Relaxed point defects in ZrZnGa2 (P4/mmm)

Each is one defect in a periodic cell, named by the atoms that it adds and removes. Nearby atoms may have rearranged, and its site needn't be the most stable one. Unless it was free, the lattice is the bulk crystal's, which may come from another functional.

One interstitial H atom (Ga16HZn8Zr8), relaxed in r2SCAN with the lattice free:
33
Lattice="8.138 0 0 4.069 -4.0781 -8.0148 -16.276 16.3192 16.0261" pbc="T T T"
Ga 4.058 -2.059 -6.01
Ga 8.174 -2.059 -6.01
Zn 2.047 -2.05 -4.035
Zn 6.116 -2.047 -4.032
Ga 2.047 -0.063 -2.038
Ga 6.116 -0.009 -2.013
Zn 2.047 1.854 -0.138
Zn -2.022 2.045 -0.018
Zr 0.075 4.049 0.006
Zr 4.019 4.049 0.006
H 2.047 3.492 0.473
Ga -2.022 4.08 1.977
Ga 2.047 4.251 2.147
Zr -4.05 4.072 3.995
Zr 0.006 4.072 3.995
Zn -2.022 6.113 3.99
Zn -6.091 6.146 4.062
Ga -2.022 8.222 5.935
Ga -4.05 6.112 5.993
Ga 0.006 6.112 5.993
Ga -6.091 8.148 6.023
Ga -8.1 10.187 6.003
Ga -4.082 10.187 6.003
Zn -10.16 10.242 7.982
Zn -6.091 10.167 8.009
Zr -8.107 12.228 8.001
Zr -4.075 12.228 8.001
Ga -8.111 10.202 10.004
Ga -4.071 10.202 10.004
Ga -10.16 12.243 10.009
Ga -6.091 12.235 10.01
Zr -12.189 12.234 12.007
Zr -8.131 12.234 12.007
